Relaxed structures from a DFT study of these cases:
- the reaction [C6H5N]H* + Ru(EtCp)2 → [C6H5N]Ru(EtCp)* + EtCpH (Ru(EtCp)2 = bis(ethylcyclopentadienyl)ruthenium) at a full inhibitor layer of aniline (bound by aniline + OH* → C6H6N* + H2O; 4.5 per nm²), less one molecule per cell, on amorphous Al2O3 with 7.2 OH per nm²
- the reaction O-H* + Ru(EtCp)2 → O-Ru(EtCp)* + EtCpH (Ru(EtCp)2 = bis(ethylcyclopentadienyl)ruthenium) at a full inhibitor layer of aniline (bound by aniline + OH* → C6H6N* + H2O; 4.5 per nm²), less one molecule per cell, on amorphous Al2O3 with 7.2 OH per nm²
- bis(ethylcyclopentadienyl)ruthenium adsorbed on a full inhibitor layer of aniline (bound by aniline + OH* → C6H6N* + H2O; 4.5 per nm²), less one molecule per cell, on amorphous Al2O3 with 7.2 OH per nm²
- the reaction [C6H6N]* + Ru(EtCp)2 → EtCp* + [C6H6N]Ru(EtCp) (Ru(EtCp)2 = bis(ethylcyclopentadienyl)ruthenium) at a full inhibitor layer of aniline (bound by aniline + OH* → C6H6N* + H2O; 4.5 per nm²) on amorphous Al2O3 with 7.2 OH per nm²
- bis(ethylcyclopentadienyl)ruthenium adsorbed on a full inhibitor layer of aniline (bound by aniline + OH* → C6H6N* + H2O; 4.5 per nm²) on amorphous Al2O3 with 7.2 OH per nm²
- the reaction O-H* + Ru(EtCp)2 → O-Ru(EtCp)* + EtCpH (Ru(EtCp)2 = bis(ethylcyclopentadienyl)ruthenium) at a full inhibitor layer of aniline (bound by aniline + OH* → C6H6N* + H2O; 4.5 per nm²) on amorphous Al2O3 with 7.2 OH per nm²

They can include metastable forms and reference structures, such as a clean host or a free molecule. Learned potentials proposed many of the starting structures, and made any amorphous part.

A slab (Al36C38H52N4O57Ru), relaxed in r2SCAN+rVV10 with the first 52 atoms held:
188
Lattice="10.3634 0 0 -0.0736 10.699 0 0 0 32.5" pbc="T T F"
H 0.559 4.656 6
H 9.607 0.713 6.199
H 5.632 10.403 6.731
O 0.467 5.129 6.829
O 9.748 10.666 6.761
H 9.216 6.821 7.071
O 5.081 10.394 7.52
H 5.85 3.325 7.611
H 1.074 0.032 7.696
O 8.667 6.339 7.703
O 9.895 2.857 7.856
O 7.309 9.059 7.923
O 7.394 1.112 8.008
O 5.21 2.731 8.013
O 2.407 3.369 8.13
Al 9.449 4.684 8.081
Al 1.776 5.05 8.104
O 2.843 6.349 8.106
Al 8.641 10.293 8.097
O 1.708 0.529 8.281
Al 1.059 2.227 8.485
Al 5.694 1.061 8.626
O 7.882 4.029 8.639
O 9.609 8.793 8.656
Al 8.473 2.212 8.85
Al 5.698 9.097 8.78
Al 8.071 7.672 8.858
O 3.776 9.044 9.201
Al 3.864 3.176 9.336
O 0.419 4.942 9.326
O 9.387 0.712 9.424
Al 3.141 7.388 9.432
O 4.031 1.361 9.509
O 6.329 7.542 9.528
Al 2.936 10.63 9.5
O 5.972 10.427 9.972
Al 6.879 4.149 10.114
O 0.801 2.328 10.245
O 5.134 4.168 10.174
Al 10.305 8.272 10.16
O 1.593 7.613 10.329
O 9.011 7.104 10.36
O 7.605 2.534 10.503
O 2.728 4.054 10.619
Al 0.226 0.58 10.739
O 4.096 6.629 10.674
Al 0.954 4.024 10.781
O 1.936 10.629 10.955
O 7.274 5.504 11.122
Al 5.875 6.843 11.183
O 9.971 9.604 11.252
Al 4.009 4.947 11.604
Al 5.86 10.111 11.64
Al 8.899 5.921 11.702
O 10.063 4.531 11.948
Al 8.005 1.803 12.088
Al 2.003 7.283 12.078
O 9.724 1.3 12.227
O 6.359 8.461 12.222
O 4.376 10.566 12.516
O 6.861 0.543 12.584
O 2.495 5.663 12.569
O 5.244 5.96 12.616
O 0.284 7.413 12.635
Al 2.541 10.403 12.676
O 4.48 3.579 12.781
Al 10.109 9.118 12.896
O 2.735 8.556 13.067
O 7.603 3.109 13.165
O 2.318 1.414 13.357
O 8.623 5.898 13.499
O 0.882 10.23 13.534
Al 6.004 3.384 13.744
Al 0.354 1.199 13.761
Al 3.524 2.539 13.815
Al 9.703 4.315 13.826
Al 7.101 8.548 13.91
O 8.843 8.57 13.936
Al 5.434 0.233 14.026
Al 2.267 5.423 14.305
Al 5.163 6.19 14.318
O 0.228 2.864 14.393
Al 9.956 7.007 14.408
O 5.104 1.919 14.489
O 0.561 5.486 14.512
O 2.622 3.743 14.796
O 6.524 7.166 14.813
O 6.716 10.047 14.837
H 1.68 3.368 14.883
O 6.038 4.736 14.9
O 3.519 6.591 14.861
Al 2.852 8.352 14.95
O 4.11 9.823 14.937
O 9.444 0.83 15.056
Al 7.664 5.618 15.108
O 0.993 7.98 15.131
O 8.65 4.138 15.346
Al 9.311 2.538 15.835
Al 8.118 0.01 15.876
H 6.808 2.078 15.893
O 8.9 6.721 15.906
H 4.358 9.736 15.875
H 1.91 1.472 16.089
H 0.885 8.046 16.091
H 8.598 7.553 16.314
N 7.523 1.724 16.526
N 2.877 8.652 16.819
H 4.05 0.819 17.082
H 5.662 3.538 17.077
H 3.125 6.001 17.099
N 8.48 9.438 17.113
H 2.719 9.626 17.068
C 2.043 1.553 17.164
N 10.23 2.628 17.417
H 9.443 9.307 17.404
C 3.247 1.153 17.732
H 6 10.234 17.73
C 7.122 2.149 17.828
C 2.497 6.468 17.848
C 2.325 7.865 17.824
C 1.016 2.109 17.953
C 6.147 3.141 17.964
C 7.585 8.794 17.987
H 9.681 3.068 18.148
C 6.287 9.287 18.18
H 8.958 7.23 18.548
C 7.949 7.615 18.655
H 2.086 4.616 18.832
C 1.932 5.691 18.848
H 8.47 0.845 18.877
C 1.576 8.442 18.872
H 1.451 9.523 18.899
C 7.726 1.628 18.974
C 5.38 8.613 18.987
C 3.457 1.206 19.105
H 4.389 9.024 19.133
C 5.788 3.611 19.219
C 1.244 2.146 19.347
H 5.024 4.376 19.3
C 7.03 6.935 19.439
H 4.403 0.899 19.534
C 5.738 7.424 19.61
C 2.428 1.694 19.906
H 7.33 6.012 19.92
C 1.196 6.275 19.874
C 1.033 7.658 19.882
H 0.47 2.568 19.982
C 7.372 2.113 20.227
H 5.019 6.896 20.225
C 6.409 3.109 20.356
H 0.766 5.666 20.661
H 0.472 8.136 20.676
H 7.828 9.463 20.775
H 9.887 0.594 20.963
H 2.558 1.745 20.982
H 7.847 1.693 21.108
H 6.136 3.485 21.336
C 8.618 9.474 21.512
C 9.661 10.447 21.615
H 5.59 9.614 21.877
H 8.369 6.485 22.06
H 4.507 0.162 22.339
H 6.963 7.458 22.411
H 3.963 9.165 22.406
C 8.803 8.498 22.545
C 4.79 9.856 22.579
C 7.987 7.259 22.739
C 0.128 10.087 22.718
H 6.344 1.582 22.794
H 1.001 10.624 23.058
C 9.964 8.889 23.291
Ru 8.465 10.46 23.448
C 6.878 1.167 23.634
H 8.532 2.643 23.962
C 5.285 9.773 24.02
H 0.008 8.37 24.146
H 7.343 5.845 24.249
C 7.991 6.719 24.163
C 8.036 1.729 24.252
H 5.547 8.739 24.265
C 6.463 10.652 24.309
H 8.993 6.416 24.473
H 4.467 10.045 24.7
H 7.642 7.478 24.865
C 8.42 0.867 25.324
C 7.425 10.475 25.357
H 9.259 1.012 25.987
H 7.446 9.652 26.056

A slab (Al36C38H52N4O57Ru), relaxed in r2SCAN+rVV10 with the first 52 atoms held:
188
Lattice="10.3634 0 0 -0.0736 10.699 0 0 0 32.5" pbc="T T F"
H 0.559 4.656 6
H 9.607 0.713 6.199
H 5.632 10.403 6.731
O 0.467 5.129 6.829
O 9.748 10.666 6.761
H 9.216 6.821 7.071
O 5.081 10.394 7.52
H 5.85 3.325 7.611
H 1.074 0.032 7.696
O 8.667 6.339 7.703
O 9.895 2.857 7.856
O 7.309 9.059 7.923
O 7.394 1.112 8.008
O 5.21 2.731 8.013
O 2.407 3.369 8.13
Al 9.449 4.684 8.081
Al 1.776 5.05 8.104
O 2.843 6.349 8.106
Al 8.641 10.293 8.097
O 1.708 0.529 8.281
Al 1.059 2.227 8.485
Al 5.694 1.061 8.626
O 7.882 4.029 8.639
O 9.609 8.793 8.656
Al 8.473 2.212 8.85
Al 5.698 9.097 8.78
Al 8.071 7.672 8.858
O 3.776 9.044 9.201
Al 3.864 3.176 9.336
O 0.419 4.942 9.326
O 9.387 0.712 9.424
Al 3.141 7.388 9.432
O 4.031 1.361 9.509
O 6.329 7.542 9.528
Al 2.936 10.63 9.5
O 5.972 10.427 9.972
Al 6.879 4.149 10.114
O 0.801 2.328 10.245
O 5.134 4.168 10.174
Al 10.305 8.272 10.16
O 1.593 7.613 10.329
O 9.011 7.104 10.36
O 7.605 2.534 10.503
O 2.728 4.054 10.619
Al 0.226 0.58 10.739
O 4.096 6.629 10.674
Al 0.954 4.024 10.781
O 1.936 10.629 10.955
O 7.274 5.504 11.122
Al 5.875 6.843 11.183
O 9.971 9.604 11.252
Al 4.009 4.947 11.604
Al 5.859 10.112 11.64
Al 8.899 5.92 11.702
O 10.062 4.53 11.949
Al 8.004 1.803 12.089
Al 2.002 7.282 12.077
O 9.724 1.3 12.228
O 6.357 8.461 12.221
O 4.375 10.566 12.516
O 6.86 0.544 12.583
O 2.493 5.661 12.568
O 5.245 5.959 12.615
O 0.284 7.413 12.635
Al 2.54 10.404 12.677
O 4.479 3.58 12.781
Al 10.108 9.119 12.896
O 2.734 8.556 13.064
O 7.603 3.109 13.166
O 2.316 1.415 13.357
O 8.622 5.898 13.5
O 0.881 10.23 13.536
Al 6.004 3.385 13.744
Al 0.351 1.198 13.764
Al 3.522 2.539 13.815
Al 9.7 4.313 13.828
Al 7.1 8.548 13.908
O 8.842 8.57 13.935
Al 5.429 0.233 14.028
Al 2.265 5.421 14.305
Al 5.163 6.19 14.316
O 0.223 2.862 14.398
Al 9.955 7.007 14.407
O 5.103 1.919 14.489
O 0.56 5.485 14.512
O 2.621 3.742 14.799
O 6.523 7.167 14.813
O 6.71 10.046 14.834
H 1.68 3.367 14.891
O 6.037 4.737 14.9
O 3.518 6.592 14.853
Al 2.853 8.351 14.946
O 4.097 9.833 14.939
O 9.44 0.826 15.059
Al 7.663 5.62 15.11
O 0.993 7.981 15.13
O 8.648 4.139 15.349
Al 9.304 2.537 15.837
Al 8.112 0.006 15.877
H 6.801 2.071 15.882
O 8.9 6.724 15.906
H 4.336 9.749 15.88
H 1.891 1.473 16.106
H 0.888 8.042 16.091
H 8.596 7.561 16.305
N 7.514 1.722 16.52
N 2.884 8.631 16.819
H 4.026 0.809 17.104
H 5.658 3.547 17.055
H 3.294 6 17.084
N 8.458 9.423 17.111
H 2.686 9.594 17.081
C 2.02 1.545 17.182
N 10.211 2.623 17.427
H 9.418 9.29 17.415
H 6 10.269 17.727
C 3.221 1.141 17.753
C 7.102 2.149 17.818
C 2.632 6.42 17.83
C 2.372 7.804 17.814
C 6.13 3.144 17.946
C 0.991 2.1 17.97
C 7.547 8.789 17.977
H 9.661 3.071 18.153
C 6.261 9.311 18.169
H 8.879 7.186 18.532
C 7.878 7.595 18.636
H 2.329 4.54 18.798
C 2.111 5.603 18.821
H 8.43 0.833 18.879
C 1.584 8.326 18.862
H 1.396 9.398 18.898
C 7.689 1.62 18.97
C 5.335 8.657 18.969
C 3.427 1.192 19.126
H 4.355 9.092 19.116
C 5.755 3.609 19.199
H 4.992 4.375 19.274
C 1.212 2.129 19.365
C 6.937 6.933 19.412
H 4.373 0.888 19.557
C 5.659 7.452 19.582
C 1.335 6.132 19.846
C 2.395 1.678 19.926
H 7.209 5.997 19.885
C 1.085 7.502 19.864
H 0.434 2.547 19.999
C 7.316 2.096 20.22
H 4.923 6.937 20.189
C 6.355 3.096 20.342
H 0.945 5.49 20.626
H 0.494 7.94 20.661
H 7.788 9.298 20.793
H 9.749 0.538 20.95
H 2.525 1.727 21.002
H 7.768 1.661 21.106
H 9.054 6.058 21.218
H 6.059 3.456 21.321
C 8.576 9.365 21.529
C 9.565 10.395 21.617
H 3.843 9.746 21.797
H 5.503 0.936 21.906
H 5.471 9.114 22.068
C 8.857 5.94 22.284
H 8.302 5.009 22.427
H 7.094 7.193 22.358
C 4.671 9.711 22.509
C 8.808 8.425 22.589
C 0.05 10.101 22.728
C 5.241 0.416 22.832
H 9.82 5.842 22.79
C 8.079 7.141 22.829
H 0.892 10.69 23.058
H 7.389 2.414 23.239
H 4.424 0.994 23.283
C 9.949 8.888 23.324
H 4.314 9.196 23.403
Ru 8.366 10.373 23.446
C 6.416 0.463 23.761
C 7.368 1.532 23.863
H 7.912 7.01 23.902
H 0.015 8.4 24.187
C 6.668 10.218 24.789
C 8.263 1.252 24.94
H 6.149 9.29 24.979
H 9.086 1.872 25.261
C 7.874 0.004 25.515
H 8.281 10.208 26.345

A slab (Al36C24H34N4O57), relaxed in r2SCAN+rVV10 with the first 52 atoms held:
155
Lattice="10.3634 0 0 -0.0736 10.699 0 0 0 30" pbc="T T F"
H 0.559 4.656 6
H 9.607 0.713 6.199
H 5.632 10.403 6.731
O 0.467 5.129 6.829
O 9.748 10.666 6.761
H 9.216 6.821 7.071
O 5.081 10.394 7.52
H 5.85 3.325 7.611
H 1.074 0.032 7.696
O 8.667 6.339 7.703
O 9.895 2.857 7.856
O 7.309 9.059 7.923
O 7.394 1.112 8.008
O 5.21 2.731 8.013
O 2.407 3.369 8.13
Al 9.449 4.684 8.081
Al 1.776 5.05 8.104
O 2.843 6.349 8.106
Al 8.641 10.293 8.097
O 1.708 0.529 8.281
Al 1.059 2.227 8.485
Al 5.694 1.061 8.626
O 7.882 4.029 8.639
O 9.609 8.793 8.656
Al 8.473 2.212 8.85
Al 5.698 9.097 8.78
Al 8.071 7.672 8.858
O 3.776 9.044 9.201
Al 3.864 3.176 9.336
O 0.419 4.942 9.326
O 9.387 0.712 9.424
Al 3.141 7.388 9.432
O 4.031 1.361 9.509
O 6.329 7.542 9.528
Al 2.936 10.63 9.5
O 5.972 10.427 9.972
Al 6.879 4.149 10.114
O 0.801 2.328 10.245
O 5.134 4.168 10.174
Al 10.305 8.272 10.16
O 1.593 7.613 10.329
O 9.011 7.104 10.36
O 7.605 2.534 10.503
O 2.728 4.054 10.619
Al 0.226 0.58 10.739
O 4.096 6.629 10.674
Al 0.954 4.024 10.781
O 1.936 10.629 10.955
O 7.274 5.504 11.122
Al 5.875 6.843 11.183
O 9.971 9.604 11.252
Al 4.009 4.947 11.604
Al 5.86 10.109 11.638
Al 8.9 5.921 11.705
O 10.064 4.531 11.953
Al 8.003 1.803 12.088
Al 1.998 7.282 12.078
O 9.723 1.302 12.225
O 6.357 8.459 12.221
O 4.374 10.562 12.51
O 6.859 0.543 12.583
O 2.493 5.663 12.568
O 5.244 5.959 12.617
O 0.282 7.412 12.639
Al 2.539 10.402 12.677
O 4.48 3.58 12.782
Al 10.106 9.117 12.896
O 2.732 8.554 13.066
O 7.602 3.108 13.167
O 2.316 1.415 13.353
O 8.622 5.896 13.505
O 0.879 10.229 13.536
Al 6.004 3.384 13.746
Al 0.348 1.199 13.759
Al 3.522 2.539 13.812
Al 9.702 4.313 13.833
Al 7.097 8.545 13.908
O 8.84 8.569 13.938
Al 5.426 0.234 14.019
Al 2.265 5.422 14.303
Al 5.162 6.187 14.318
O 0.226 2.861 14.4
Al 9.952 7.008 14.418
O 5.102 1.918 14.489
O 0.56 5.487 14.52
O 2.62 3.742 14.794
O 6.52 7.165 14.815
O 6.701 10.042 14.831
H 1.679 3.367 14.883
O 6.037 4.734 14.906
O 3.516 6.59 14.859
Al 2.853 8.351 14.946
O 4.089 9.839 14.929
O 9.425 0.827 15.04
Al 7.664 5.618 15.113
O 0.991 7.984 15.14
O 8.649 4.135 15.354
Al 9.301 2.527 15.837
Al 8.106 0.003 15.864
H 6.794 2.078 15.924
O 8.893 6.723 15.919
H 4.325 9.762 15.871
H 1.903 1.484 16.041
H 0.883 8.052 16.1
H 8.596 7.564 16.32
N 7.518 1.71 16.539
N 2.9 8.644 16.816
H 4.077 0.88 16.986
C 2.05 1.548 17.115
H 3.217 5.998 17.1
N 8.478 9.414 17.082
H 2.724 9.614 17.066
H 5.76 3.605 17.152
N 10.217 2.565 17.423
H 9.448 9.324 17.368
H 5.937 10.095 17.597
C 3.274 1.173 17.656
C 2.381 7.844 17.827
C 1.02 2.059 17.931
C 7.141 2.116 17.856
C 2.588 6.452 17.854
C 6.223 3.155 18.026
C 7.618 8.811 18.02
H 9.664 2.966 18.173
C 6.291 9.235 18.161
H 9.081 7.394 18.715
H 2.224 4.594 18.845
C 8.058 7.742 18.814
H 8.428 0.72 18.864
C 2.048 5.665 18.86
C 1.63 8.407 18.881
H 1.481 9.485 18.903
C 3.505 1.206 19.026
C 7.72 1.531 18.984
C 5.434 8.608 19.055
H 4.415 8.963 19.15
C 1.264 2.061 19.323
C 5.892 3.606 19.296
H 4.467 0.923 19.432
H 5.174 4.411 19.403
C 7.194 7.118 19.702
C 5.875 7.542 19.828
C 2.471 1.638 19.853
C 1.306 6.234 19.891
C 1.115 7.612 19.896
H 0.481 2.427 19.981
C 7.385 1.988 20.252
H 7.558 6.283 20.292
C 6.477 3.029 20.417
H 5.198 7.053 20.517
H 0.891 5.616 20.677
H 0.546 8.078 20.693
H 2.616 1.666 20.927
H 7.837 1.519 21.118
H 6.22 3.379 21.41

A slab (Al36C38H52N4O57Ru), relaxed in r2SCAN+rVV10 with the first 52 atoms held:
188
Lattice="10.3634 0 0 -0.0736 10.699 0 0 0 32.5" pbc="T T F"
H 0.559 4.656 6
H 9.607 0.713 6.199
H 5.632 10.403 6.731
O 0.467 5.129 6.829
O 9.748 10.666 6.761
H 9.216 6.821 7.071
O 5.081 10.394 7.52
H 5.85 3.325 7.611
H 1.074 0.032 7.696
O 8.667 6.339 7.703
O 9.895 2.857 7.856
O 7.309 9.059 7.923
O 7.394 1.112 8.008
O 5.21 2.731 8.013
O 2.407 3.369 8.13
Al 9.449 4.684 8.081
Al 1.776 5.05 8.104
O 2.843 6.349 8.106
Al 8.641 10.293 8.097
O 1.708 0.529 8.281
Al 1.059 2.227 8.485
Al 5.694 1.061 8.626
O 7.882 4.029 8.639
O 9.609 8.793 8.656
Al 8.473 2.212 8.85
Al 5.698 9.097 8.78
Al 8.071 7.672 8.858
O 3.776 9.044 9.201
Al 3.864 3.176 9.336
O 0.419 4.942 9.326
O 9.387 0.712 9.424
Al 3.141 7.388 9.432
O 4.031 1.361 9.509
O 6.329 7.542 9.528
Al 2.936 10.63 9.5
O 5.972 10.427 9.972
Al 6.879 4.149 10.114
O 0.801 2.328 10.245
O 5.134 4.168 10.174
Al 10.305 8.272 10.16
O 1.593 7.613 10.329
O 9.011 7.104 10.36
O 7.605 2.534 10.503
O 2.728 4.054 10.619
Al 0.226 0.58 10.739
O 4.096 6.629 10.674
Al 0.954 4.024 10.781
O 1.936 10.629 10.955
O 7.274 5.504 11.122
Al 5.875 6.843 11.183
O 9.971 9.604 11.252
Al 4.009 4.947 11.604
Al 5.889 10.094 11.626
Al 8.898 5.919 11.695
O 10.046 4.542 11.93
Al 8.03 1.808 12.084
Al 1.994 7.29 12.076
O 6.386 8.445 12.211
O 9.734 1.285 12.25
O 4.401 10.523 12.485
O 6.891 0.535 12.57
O 2.5 5.692 12.563
O 5.237 5.972 12.629
O 0.274 7.418 12.641
O 4.558 3.538 12.708
Al 2.554 10.414 12.676
Al 10.108 9.127 12.898
O 2.696 8.575 13.072
O 7.69 3.14 13.166
O 2.385 1.375 13.366
O 8.602 5.882 13.506
O 0.842 10.246 13.6
Al 6.047 3.376 13.698
Al 0.359 1.222 13.803
Al 3.553 2.57 13.82
Al 9.648 4.287 13.816
Al 7.098 8.51 13.897
O 8.841 8.565 13.935
Al 5.468 0.22 13.97
O 0.398 2.945 14.189
Al 2.257 5.392 14.298
Al 5.131 6.153 14.334
O 5.189 1.898 14.419
Al 9.962 7 14.401
H 1.322 3.278 14.502
O 0.532 5.479 14.51
O 2.703 3.798 14.668
O 6.497 7.15 14.827
O 6.74 10.023 14.815
O 6.059 4.712 14.895
O 3.5 6.609 14.906
Al 2.851 8.339 14.941
O 4.19 9.723 14.88
O 9.381 1.085 15.14
Al 7.656 5.617 15.09
O 1 7.97 15.154
O 8.653 4.107 15.4
Al 8.122 0.025 15.81
H 4.402 9.701 15.829
H 6.699 1.99 15.932
O 8.887 6.722 15.897
H 3.34 0.643 16.004
H 0.882 8.129 16.1
Al 9.043 2.597 16.284
H 8.661 7.583 16.299
H 0.952 0.745 16.597
C 2.969 1.482 16.573
N 7.355 1.623 16.63
H 4.871 2.449 16.674
N 2.819 8.829 16.821
C 1.619 1.557 16.873
N 8.767 9.441 16.941
H 2.592 9.812 16.943
C 3.84 2.482 16.956
H 9.735 9.706 17.118
H 6.469 8.081 17.211
H 3.426 6.288 17.416
C 1.072 2.681 17.538
H -0.01 5.61 17.58
C 3.349 3.559 17.669
H 5.974 10.237 17.668
N 10.085 2.772 17.766
C 6.625 1.586 17.879
H 7.727 5.213 17.882
C 2.007 3.663 17.952
H 4.039 4.332 17.985
C 2.85 8.254 18.071
C 6.987 8.274 18.148
C 8.225 8.93 18.134
C 6.014 0.416 18.298
H 6.855 3.663 18.278
C 3.217 6.911 18.277
H 1.652 4.502 18.526
C 9.832 5.605 18.524
C 6.46 2.732 18.643
C 8.439 5.318 18.682
H 0.407 0.901 19.125
H 2.255 10.061 19.086
C 2.551 9.023 19.219
H 5.411 7.484 19.346
C 8.901 9.082 19.346
H 9.896 9.507 19.335
C 6.387 7.944 19.353
C 5.369 0.347 19.526
H 8.178 1.073 19.647
C 3.362 6.406 19.562
Ru 9.607 3.735 19.695
H 3.673 5.375 19.69
C 0.024 5.828 19.797
H 4.866 10.109 19.849
C 5.786 2.682 19.853
H 2.68 2.375 20.002
H 1.045 6.101 20.012
C 0.049 1.111 20.133
C 8.15 5.351 20.07
C 8.98 1.575 20.159
C 5.278 1.478 20.322
H 5.665 3.588 20.436
H 7.181 5.201 20.517
C 2.693 8.504 20.495
C 8.286 8.775 20.547
C 7.01 8.226 20.562
C 3.121 7.191 20.686
H 0.216 0.21 20.751
C 0.689 2.326 20.751
C 9.351 5.676 20.773
C 2.164 2.398 20.964
C 8.794 2.442 21.243
H 4.788 1.428 21.286
H 2.241 4.522 21.341
H 2.479 9.138 21.349
H 2.464 1.469 21.476
H 6.507 8.009 21.498
H 8.804 8.993 21.475
C 10.094 2.917 21.617
H 7.851 2.726 21.686
H 3.249 6.785 21.682
C 2.622 3.598 21.779
H 3.712 3.665 21.811
C 9.498 6.014 22.223
H 9.586 7.104 22.283
H 10.308 3.592 22.43
H 0.09 5.631 22.594
H 2.267 3.545 22.811
H 7.404 6.002 22.777
H 8.229 4.477 23.102
C 8.346 5.561 23.11
H 8.51 5.872 24.143

A slab (Al36C31H42N4O57Ru), relaxed in r2SCAN+rVV10 with the first 52 atoms held:
171
Lattice="10.3634 0 0 -0.0736 10.699 0 0 0 32.5" pbc="T T F"
H 0.559 4.656 6
H 9.607 0.713 6.199
H 5.632 10.403 6.731
O 0.467 5.129 6.829
O 9.748 10.666 6.761
H 9.216 6.821 7.071
O 5.081 10.394 7.52
H 5.85 3.325 7.611
H 1.074 0.032 7.696
O 8.667 6.339 7.703
O 9.895 2.857 7.856
O 7.309 9.059 7.923
O 7.394 1.112 8.008
O 5.21 2.731 8.013
O 2.407 3.369 8.13
Al 9.449 4.684 8.081
Al 1.776 5.05 8.104
O 2.843 6.349 8.106
Al 8.641 10.293 8.097
O 1.708 0.529 8.281
Al 1.059 2.227 8.485
Al 5.694 1.061 8.626
O 7.882 4.029 8.639
O 9.609 8.793 8.656
Al 8.473 2.212 8.85
Al 5.698 9.097 8.78
Al 8.071 7.672 8.858
O 3.776 9.044 9.201
Al 3.864 3.176 9.336
O 0.419 4.942 9.326
O 9.387 0.712 9.424
Al 3.141 7.388 9.432
O 4.031 1.361 9.509
O 6.329 7.542 9.528
Al 2.936 10.63 9.5
O 5.972 10.427 9.972
Al 6.879 4.149 10.114
O 0.801 2.328 10.245
O 5.134 4.168 10.174
Al 10.305 8.272 10.16
O 1.593 7.613 10.329
O 9.011 7.104 10.36
O 7.605 2.534 10.503
O 2.728 4.054 10.619
Al 0.226 0.58 10.739
O 4.096 6.629 10.674
Al 0.954 4.024 10.781
O 1.936 10.629 10.955
O 7.274 5.504 11.122
Al 5.875 6.843 11.183
O 9.971 9.604 11.252
Al 4.009 4.947 11.604
Al 5.87 10.115 11.64
Al 8.897 5.919 11.705
O 10.069 4.541 11.957
Al 8.004 1.811 12.095
Al 1.997 7.284 12.078
O 9.724 1.311 12.207
O 6.359 8.458 12.216
O 4.377 10.555 12.5
O 6.862 0.549 12.589
O 2.486 5.662 12.565
O 5.243 5.961 12.616
O 0.284 7.429 12.657
Al 2.539 10.405 12.686
O 4.489 3.586 12.785
Al 10.098 9.136 12.898
O 2.735 8.548 13.066
O 7.607 3.122 13.172
O 2.31 1.43 13.315
O 8.624 5.9 13.511
O 0.875 10.24 13.544
Al 0.342 1.218 13.741
Al 3.513 2.547 13.801
Al 6.007 3.374 13.76
Al 9.703 4.319 13.842
Al 7.083 8.54 13.902
O 8.827 8.584 13.934
Al 5.387 0.236 14.024
Al 2.261 5.417 14.297
Al 5.157 6.17 14.316
O 0.245 2.879 14.387
Al 9.954 7.028 14.42
O 5.089 1.921 14.492
O 0.558 5.506 14.539
H 1.645 3.361 14.838
O 2.604 3.74 14.78
O 6.508 7.161 14.813
O 6.645 10.024 14.834
O 6.042 4.729 14.916
O 3.511 6.583 14.858
Al 2.861 8.343 14.944
O 3.955 9.932 14.91
O 9.356 0.869 14.951
Al 7.664 5.619 15.11
O 1.004 8.004 15.168
O 8.664 4.141 15.38
Al 8.088 0.013 15.805
Al 9.315 2.524 15.873
O 8.877 6.751 15.916
H 4.023 9.995 15.882
H 2.131 1.533 15.958
H 6.73 2.068 16.08
H 0.974 7.978 16.136
H 8.613 7.618 16.305
N 7.517 1.677 16.596
N 2.93 8.579 16.842
N 8.664 9.41 16.935
H 4.237 0.86 17.034
C 2.159 1.377 17.031
H 4.59 6.466 17.004
H 9.676 9.472 17.006
H 2.455 9.427 17.15
N 10.287 2.372 17.385
C 3.341 0.983 17.639
H 9.566 5.498 17.601
H 6.074 9.343 17.564
H 5.413 2.975 17.656
C 1.012 1.712 17.807
C 4.067 6.701 17.92
C 7.265 1.943 17.97
C 3.178 7.788 17.952
C 8.121 9.048 18.179
C 6.138 2.629 18.386
C 6.738 9.076 18.384
H 8.882 0.682 18.642
C 9.693 5.204 18.631
H 1.553 4.905 18.827
C 8.202 1.472 18.929
C 3.443 0.797 19.019
H 5.069 5.164 18.997
C 4.347 5.968 19.062
H 10.022 8.6 19.084
C 1.113 1.389 19.199
Ru 9.631 3.179 19.235
C 2.578 8.085 19.193
C 8.948 8.652 19.238
C 0.566 4.882 19.269
H 1.91 8.939 19.255
H 7.583 5.177 19.411
H 4.381 0.497 19.465
C 8.637 5.018 19.586
C 6.204 8.76 19.626
C 2.303 0.986 19.791
H 0.213 1.388 19.832
C 5.91 2.839 19.761
H 5.13 8.785 19.762
H 4.978 3.296 20.071
C 8.025 1.804 20.294
C 3.754 6.278 20.28
C 2.862 7.346 20.33
C 8.407 8.332 20.474
C 0.273 4.507 20.632
C 6.826 2.449 20.702
C 7.033 8.392 20.68
C 9.234 4.64 20.834
H 2.333 0.794 20.859
H 8.608 1.275 21.041
H 2.16 3.69 21.105
H 3.994 5.71 21.171
H 2.386 7.616 21.267
H 9.067 8.022 21.276
C 1.294 4.089 21.64
H 6.608 8.141 21.644
H 8.694 4.41 21.74
H 6.632 2.599 21.757
H 0.467 2.16 22.172
H 1.645 4.991 22.155
C 0.796 3.077 22.664
H 10.318 3.466 23.239
H 1.588 2.819 23.368
